Relaxed surfaces of GeGa4Se4 (I-4)

Miller indices refer to the conventional cell with roughly a = 8.8 Å, c = 5.6 Å. A slab's termination, or an adsorbate's site, needn't be the most stable one. Unless it was free, the lattice is the bulk crystal's, which may come from another functional.

A (110) slab (12 Ga, 3 Ge and 12 Se atoms), relaxed in r2SCAN+rVV10:
27
Lattice="5.5943 0 0 2.7972 6.2251 0 0 0 31.4821" pbc="T T F"
Se 2.719 4.925 6.875
Ga 1.113 0.335 8.016
Se 5.587 2.505 8.141
Ga 7.09 4.335 8.844
Ge 5.695 6.18 9.528
Ga 4.217 1.874 10.1
Se 2.779 3.676 10.874
Ga 4.2 5.633 11.354
Se 5.637 1.34 12.052
Se 5.639 4.875 13.197
Ga 4.2 0.579 13.895
Se 2.805 2.545 14.392
Ga 4.242 4.382 15.166
Ge 0.023 0 15.741
Ga 1.445 1.843 16.317
Se 5.602 3.68 17.09
Ga 6.997 5.646 17.587
Se 2.842 1.351 18.285
Se 2.839 4.885 19.43
Ga 1.403 0.592 20.128
Se 5.576 2.549 20.608
Ga 7.014 4.351 21.382
Ge 2.897 0.045 21.954
Ga 4.293 1.89 22.639
Se 2.79 3.721 23.341
Ga 3.91 5.89 23.466
Se 5.516 1.3 24.607

A (100) slab (24 Ga, 6 Ge and 24 Se atoms), relaxed in r2SCAN+rVV10:
54
Lattice="5.5943 0 0 0 17.6071 0 0 0 27.1453" pbc="T T F"
Ge 0.523 0.615 6.808
Se 2.271 2.287 7.701
Se 2.85 11.173 7.669
Ga 1.177 16.351 8.294
Ga 4.29 0.959 8.536
Se 0.2 14.11 8.55
Se 5.542 5.434 8.595
Ga 0.599 7.869 8.561
Ga 4.258 9.678 8.859
Ga 1.685 12.249 9.499
Ga 1.332 3.514 9.604
Se 3.068 16.755 9.717
Se 2.77 7.993 9.781
Ga 4.369 14.82 10.448
Se 5.511 1.764 10.537
Ga 4.116 6.045 10.49
Se 0.157 10.55 10.575
Ge 2.704 4.361 11.376
Ge 2.873 13.191 11.353
Se 5.575 7.154 12.195
Se 0.051 15.954 12.242
Ga 4.142 2.699 12.308
Ga 4.296 11.515 12.294
Se 2.715 0.822 12.995
Se 2.86 9.648 13.014
Ga 1.325 5.306 13.089
Ga 1.422 14.096 13.054
Ga 4.219 7.913 14.092
Se 0.063 12.361 14.131
Ga 4.122 16.703 14.057
Se 5.512 3.58 14.15
Ga 1.345 1.703 14.838
Se 2.848 6.055 14.903
Ga 1.498 10.494 14.851
Se 2.777 14.854 14.95
Ge 5.501 0.041 15.77
Ge 0.076 8.818 15.792
Se 2.714 2.637 16.608
Se 2.955 11.459 16.57
Ga 1.571 7.189 16.697
Ga 1.319 15.964 16.655
Se 0.271 5.254 17.428
Se 5.567 14.016 17.365
Ga 4.129 0.887 17.542
Ga 4.483 9.76 17.647
Ga 1.461 12.331 18.286
Ga 1.492 3.442 18.609
Se 2.997 7.899 18.596
Ga 3.396 14.14 18.585
Se 2.745 16.575 18.55
Ga 3.974 5.658 18.851
Se 5.068 2.115 19.444
Se 0.052 10.836 19.476
Ge 3.32 3.787 20.337

A (101) slab (12 Ga, 3 Ge and 12 Se atoms), relaxed in r2SCAN+rVV10 with the first 9 atoms held:
27
Lattice="6.8246 0 0 1.1465 6.7276 0 0 0 27.4231" pbc="T T F"
Ga 4.579 5.036 11.692
Se 2.315 4.11 11.918
Se 6.916 1.185 12.91
Ga 1.117 5.532 13.527
Ge 5.678 4.792 13.809
Ga 5.622 2.506 14.528
Se 3.309 1.685 14.677
Ga 4.569 6.096 15.489
Se 2.202 5.462 15.731
Se 4.331 6.434 6.741
Ga 6.333 6.721 7.669
Se 2.289 3.21 8.035
Ga 2.226 0.947 8.636
Ge 1.251 6.688 9.246
Ga 1.151 4.319 9.771
Se 5.609 3.623 9.942
Ga 5.661 1.328 10.798
Se 3.311 0.64 10.903
Ga 2.288 3.091 16.408
Se 6.834 2.199 16.663
Se 5.678 5.985 17.664
Ga 5.672 3.58 18.375
Ge 3.386 2.857 18.549
Ga 2.958 0.534 18.981
Ga 1.979 4.318 19.806
Se 2.371 6.565 20.322
Se 6.686 3.638 20.506

A (210) slab (24 Ga, 6 Ge and 24 Se atoms), relaxed in r2SCAN+rVV10:
54
Lattice="5.5943 0 0 0 19.6854 0 0 0 24.0154" pbc="T T F"
Se 0.397 7.848 6.457
Ge 5.359 3.965 6.61
Se 5.463 11.675 6.935
Se 5.485 15.76 6.878
Se 0.022 0.089 7.042
Ga 1.121 5.821 7.418
Ga 1.054 9.778 7.541
Ga 1.103 17.611 7.539
Ga 1.12 2.235 7.627
Ga 4.32 4.01 8.878
Se 2.83 13.771 8.874
Ga 4.301 11.802 9.011
Ga 4.313 15.714 8.97
Ga 4.167 19.664 9.045
Se 2.89 6.042 9.068
Se 2.9 9.7 9.08
Ge 2.882 17.661 9.095
Se 2.853 2.019 9.295
Se 0.079 7.889 10.883
Se 0.033 0.099 11.037
Se 0.067 3.858 10.979
Ge 0.069 11.807 10.989
Ga 1.508 13.727 10.961
Ga 1.387 17.718 10.994
Ga 1.482 5.857 11.086
Ga 1.499 9.887 11.102
Se 0.017 15.689 11.092
Se 2.814 2.028 12.923
Ga 4.296 7.83 12.914
Ga 4.279 11.859 12.929
Ga 4.184 -0.002 13.021
Ge 2.866 5.91 13.027
Se 2.864 13.859 13.037
Se 2.83 17.618 12.978
Ga 4.305 3.99 13.055
Se 2.876 9.828 13.132
Se 0.056 15.698 14.72
Ge 0.085 0.056 14.92
Se 0.103 8.017 14.936
Se 0.093 11.675 14.948
Ga 1.516 2.003 15.045
Ga 1.504 5.915 15.005
Ga 1.37 17.738 14.97
Se 0.033 3.946 15.141
Ga 1.522 13.707 15.137
Ga 3.917 15.482 16.388
Ga 3.9 0.106 16.477
Ga 3.851 7.939 16.474
Ga 3.918 11.896 16.597
Se 2.82 17.628 16.973
Se 2.688 1.957 17.137
Se 2.666 6.042 17.081
Ge 2.562 13.752 17.406
Se 3.194 9.869 17.558
